Relaxed structures: P212121 GeF2(100) on R-3c Al2O3(11-23)

2 cells of GeF2(100) on 2 of Al2O3(11-23), with [010] along [01-1-1]; the film is strained by +2.3% and −2.2% in the plane and +0.5% along its normal. The learned potential PET-MAD placed the film on the substrate, for up to three pairs of terminations. DFT then relaxed up to 6 Å on each side of the interface, with the rest of the substrate held and the rest of the film rigid, and the same atoms of each slab alone.

The interface (64 Al, 72 F, 36 Ge and 96 O atoms), relaxed in r2SCAN+rVV10:
268
Lattice="5.1145 0 0 -0.7048 15.8492 0 0 0 50.4" pbc="T T F"
Al 4.416 0.338 6.537
O 2.74 0.616 6.546
Al 1.506 8.262 6.537
O -0.17 8.541 6.546
O 3.431 3.357 6.706
O 4.097 5.739 6.731
O 0.522 11.281 6.706
O 1.187 13.664 6.731
O 1.076 3.881 6.817
O 3.28 11.805 6.817
Al 2.481 4.957 6.891
Al -0.429 12.882 6.891
O 0.41 1.463 7.044
Al 2.046 2.3 7.031
O 1.599 6.601 6.963
O 2.614 9.388 7.044
Al 4.251 10.224 7.031
O 3.804 14.526 6.963
Al 4.71 4.222 7.722
Al 4.776 6.993 7.745
Al 1.8 12.147 7.722
Al 1.866 14.917 7.745
O 2.776 4.918 8.715
O -0.134 12.842 8.715
Al 0.255 1.388 8.905
O 2.009 2.165 8.873
O 3.492 7.645 8.853
Al 2.459 9.313 8.905
O 4.213 10.089 8.873
O 0.582 15.57 8.853
O 3.901 0.231 8.977
O 0.283 5.72 9.019
O 0.991 8.155 8.977
O 2.488 13.644 9.019
Al 2.025 6.515 9.098
Al 4.23 14.44 9.098
O 4.568 3.009 9.191
O 1.658 10.933 9.191
Al 2.791 3.528 9.86
Al -0.119 11.452 9.86
Al 2.469 0.737 10.089
Al 4.674 8.662 10.089
O 0.639 1.24 10.753
O 2.844 9.165 10.753
O 1.324 4.016 10.911
Al 0.209 5.634 10.912
O 1.999 6.443 10.911
O 3.529 11.941 10.911
Al 2.414 13.559 10.912
O 4.204 14.368 10.911
O 3.206 2.07 11.145
Al -0.119 2.879 11.145
O 3.881 4.497 11.145
O 0.296 9.994 11.145
Al 2.086 10.804 11.145
O 0.971 12.421 11.145
O 4.556 7.27 11.314
O 1.647 15.195 11.314
Al 2.766 7.768 11.952
Al -0.143 15.693 11.952
Al 2.439 5.013 12.185
Al -0.471 12.938 12.185
O 0.649 5.512 12.823
O 2.853 13.436 12.823
O 4.233 0.361 12.992
Al 3.119 1.978 12.992
O 4.909 2.788 12.992
O 1.324 8.285 12.992
Al 0.209 9.903 12.992
O 1.999 10.712 12.992
O 1.676 0.841 13.226
O 3.206 6.339 13.226
Al -0.119 7.148 13.225
O 3.881 8.766 13.226
O 0.296 14.263 13.226
Al 2.086 15.073 13.225
O 2.352 3.615 13.395
O 4.556 11.539 13.395
Al 0.561 4.113 14.033
Al 2.766 12.037 14.033
Al 0.234 1.358 14.265
Al 2.439 9.283 14.265
O 3.558 1.856 14.903
O 0.649 9.781 14.903
O 4.233 4.63 15.072
Al 3.119 6.247 15.073
O -0.206 7.057 15.072
O 1.324 12.554 15.072
Al 0.209 14.172 15.073
O 1.999 14.981 15.072
O 1.001 2.683 15.306
Al 2.791 3.493 15.306
O 1.676 5.11 15.306
O 3.206 10.608 15.306
Al -0.119 11.417 15.306
O 3.881 13.035 15.306
O 2.351 7.884 15.476
O -0.558 15.808 15.476
Al 3.471 0.457 16.113
Al 0.561 8.382 16.113
Al 0.234 5.627 16.346
Al 2.439 13.552 16.346
O 3.558 6.125 16.984
O 0.649 14.05 16.984
O 2.029 0.974 17.153
Al 0.914 2.592 17.154
O 2.704 3.401 17.153
O 4.234 8.899 17.153
Al 3.119 10.516 17.154
O -0.206 11.326 17.153
O 4.591 1.455 17.389
O 1.005 6.954 17.382
Al 2.796 7.761 17.385
O 1.68 9.376 17.391
O 3.21 14.879 17.378
Al -0.114 15.685 17.387
O 0.138 4.227 17.564
O 2.339 12.148 17.56
Al 3.452 4.73 18.212
Al 0.541 12.657 18.211
Al 3.163 1.979 18.438
Al 0.253 9.907 18.438
O 1.362 2.475 19.069
O 3.564 10.402 19.07
O 2.007 5.252 19.239
Al 0.925 6.855 19.22
O 2.703 7.675 19.247
O 4.209 13.177 19.224
Al 3.13 14.779 19.22
O -0.205 15.603 19.247
O 3.903 3.282 19.505
Al 0.554 4.095 19.463
O 4.574 5.755 19.462
O 0.996 11.202 19.507
Al 2.756 12.026 19.462
O 1.662 13.679 19.46
O 3.079 0.569 19.641
O 0.171 8.493 19.646
Al 1.305 1.096 20.243
Al 3.499 9.024 20.236
Al 3.181 6.268 20.549
Al 0.274 14.2 20.547
O 1.362 6.708 21.196
O 3.56 14.622 21.188
O 0.432 4.029 21.265
O 2.636 11.954 21.267
O 4.983 1.51 21.394
O 2.078 9.434 21.417
Al 3.906 3.232 21.451
Al 0.99 11.18 21.461
Al 3.495 0.384 21.596
O 2.462 2.008 21.646
O 3.896 7.651 21.583
Al 0.591 8.319 21.583
O 4.66 9.938 21.639
O 0.99 15.575 21.586
O 3.066 4.858 21.722
O 0.151 12.787 21.691
Al 1.382 5.162 22.122
Al 3.603 13.082 22.116
Ge 1.104 1.232 22.905
Ge 3.372 9.142 22.892
F 3.733 0.201 23.316
F 4.167 3.146 23.345
F 0.681 8.183 23.319
F 1.204 11.112 23.366
F 1.147 5.125 23.79
F 3.235 12.937 23.781
F 0.811 13.532 24.465
Ge 3.653 4.479 24.672
Ge 1.731 12.098 24.964
F 2.839 3.181 25.532
Ge 2.036 7.497 25.796
Ge 1.626 15.667 25.783
F 2.816 14.272 26.366
F -0.083 4.527 26.556
F -0.464 12.335 26.63
F 2.409 8.938 26.848
F 3.152 6.391 26.878
F 0.583 7.049 27.035
F 0.255 14.894 27.009
F 2.88 0.828 27.245
Ge 4.195 13.589 27.835
Ge 4.767 1.769 27.919
Ge 4.473 9.758 27.917
Ge 4.716 5.622 28.002
F 3.602 3.009 28.708
F 3.233 10.914 28.693
F 1.75 4.943 28.795
F 1.345 12.84 28.815
F 4.036 8.449 29.164
F 4.445 0.528 29.263
F 1.014 2.477 29.403
F 0.662 10.401 29.403
Ge 2.104 7.685 30.105
Ge 1.751 15.609 30.105
Ge 2.159 3.765 30.154
Ge 1.806 11.69 30.154
F 3.313 6.456 30.923
F 2.96 14.381 30.923
F 0.075 4.512 30.984
F -0.278 12.437 30.984
F 2.83 0.979 31.432
F 2.478 8.904 31.432
F 0.753 6.962 31.626
F 0.401 14.887 31.626
Ge 4.774 1.736 32.332
Ge 4.716 5.655 32.35
Ge 4.422 9.66 32.332
Ge 4.364 13.58 32.35
F 3.552 2.935 33.169
F 1.685 4.868 33.194
F 3.199 10.859 33.169
F 1.333 12.793 33.194
F 4.399 0.554 33.691
F 4.047 8.479 33.691
F 1.014 2.477 33.836
F 0.662 10.401 33.836
Ge 2.104 7.685 34.539
Ge 1.751 15.609 34.539
Ge 2.159 3.765 34.588
Ge 1.806 11.69 34.588
F 0.075 4.512 35.417
F 3.313 6.456 35.357
F -0.278 12.437 35.417
F 2.96 14.381 35.357
F 2.83 0.979 35.866
F 2.478 8.904 35.866
F 0.753 6.962 36.059
F 0.401 14.887 36.059
Ge 4.774 1.736 36.766
Ge 4.716 5.655 36.783
Ge 4.422 9.66 36.766
Ge 4.364 13.58 36.783
F 3.552 2.935 37.603
F 1.685 4.868 37.628
F 3.199 10.859 37.603
F 1.333 12.793 37.628
F 4.396 0.44 38.006
F 4.044 8.365 38.006
F 1.017 2.443 38.395
F 0.665 10.368 38.395
Ge 2.187 3.752 39.013
Ge 1.834 11.676 39.013
Ge 2.072 7.719 39.191
Ge 1.72 15.644 39.191
F 0.131 4.702 40.002
F 3.375 6.59 40.013
F -0.221 12.627 40.002
F 3.022 14.515 40.013
F 2.918 1.164 40.285
F 2.566 9.088 40.285
F 0.798 7.117 40.821
F 0.445 15.041 40.821
Ge 4.693 5.783 41.376
Ge 4.34 13.707 41.376
Ge 4.909 1.68 41.594
Ge 4.556 9.604 41.594
F 3.539 2.905 42.383
F 3.187 10.83 42.383
F 1.66 4.757 42.455
F 1.308 12.681 42.455
F 4.335 0.378 42.636
F 3.982 8.302 42.636
F 0.998 2.338 43.248
F 0.646 10.262 43.248
Ge 2.3 3.611 43.695
Ge 1.947 11.536 43.695

The strained slab of P212121 GeF2(100) alone (72 F and 36 Ge atoms), relaxed in r2SCAN+rVV10:
108
Lattice="5.1145 0 0 -0.7048 15.8492 0 0 0 33.6" pbc="T T F"
Ge 4.947 2.033 6.723
Ge 4.593 9.947 6.717
F 3.581 3.054 7.483
F 3.227 10.969 7.473
F 4.44 0.574 7.67
F 1.737 4.995 7.676
F 4.089 8.495 7.679
F 1.382 12.921 7.664
F 1.022 2.478 8.171
F 0.665 10.396 8.165
Ge 1.774 15.583 8.845
Ge 2.233 3.862 8.941
Ge 2.13 7.659 8.851
Ge 1.876 11.784 8.927
F 3.383 6.471 9.627
F 3.029 14.396 9.622
F 0.094 4.511 9.89
F -0.258 12.439 9.891
F 2.944 1.018 10.086
F 2.591 8.939 10.095
F 0.83 6.999 10.345
F 0.478 14.925 10.346
Ge 4.739 5.775 11.124
Ge 4.383 13.705 11.123
Ge 4.853 1.845 11.214
Ge 4.504 9.774 11.21
F 3.614 3.015 11.987
F 3.266 10.943 11.985
F 1.743 4.988 12.148
F 1.385 12.907 12.146
F 4.427 0.546 12.473
F 4.068 8.473 12.464
F 1.045 2.516 12.724
F 0.693 10.441 12.724
Ge 2.135 7.724 13.426
Ge 1.782 15.649 13.426
Ge 2.189 3.805 13.475
Ge 1.837 11.729 13.475
F 3.343 6.495 14.245
F 2.991 14.42 14.245
F 0.106 4.551 14.305
F -0.247 12.476 14.305
F 2.861 1.019 14.754
F 2.509 8.943 14.754
F 0.784 7.002 14.947
F 0.432 14.926 14.947
Ge 4.805 1.775 15.654
Ge 4.747 5.695 15.671
Ge 4.452 9.7 15.654
Ge 4.395 13.619 15.671
F 3.582 2.974 16.49
F 1.716 4.907 16.515
F 3.23 10.899 16.49
F 1.363 12.832 16.515
F 4.43 0.594 17.012
F 4.078 8.518 17.012
F 1.045 2.516 17.158
F 0.693 10.441 17.158
Ge 2.189 3.805 17.909
Ge 2.135 7.724 17.86
Ge 1.837 11.729 17.909
Ge 1.782 15.649 17.86
F 0.106 4.551 18.738
F 3.343 6.495 18.678
F -0.247 12.476 18.738
F 2.991 14.42 18.678
F 2.861 1.019 19.187
F 2.509 8.943 19.187
F 0.784 7.002 19.381
F 0.432 14.926 19.381
Ge 4.805 1.775 20.087
Ge 4.747 5.695 20.105
Ge 4.452 9.7 20.087
Ge 4.395 13.619 20.105
F 3.582 2.974 20.924
F 1.716 4.907 20.949
F 3.23 10.899 20.924
F 1.363 12.832 20.949
F 4.427 0.48 21.327
F 4.074 8.404 21.327
F 1.048 2.482 21.716
F 0.696 10.407 21.716
Ge 2.217 3.791 22.334
Ge 1.865 11.716 22.334
Ge 2.103 7.759 22.512
Ge 1.75 15.683 22.512
F 0.162 4.742 23.323
F 3.406 6.63 23.334
F -0.19 12.666 23.323
F 3.053 14.555 23.334
F 2.949 1.203 23.606
F 2.596 9.128 23.606
F 0.828 7.156 24.142
F 0.476 15.081 24.142
Ge 4.723 5.822 24.697
Ge 4.371 13.747 24.697
Ge 4.939 1.719 24.915
Ge 4.587 9.644 24.915
F 3.57 2.945 25.704
F 3.217 10.869 25.704
F 1.691 4.796 25.776
F 1.339 12.721 25.776
F 4.365 0.417 25.957
F 4.013 8.342 25.957
F 1.029 2.377 26.569
F 0.676 10.302 26.569
Ge 2.331 3.651 27.017
Ge 1.978 11.575 27.017
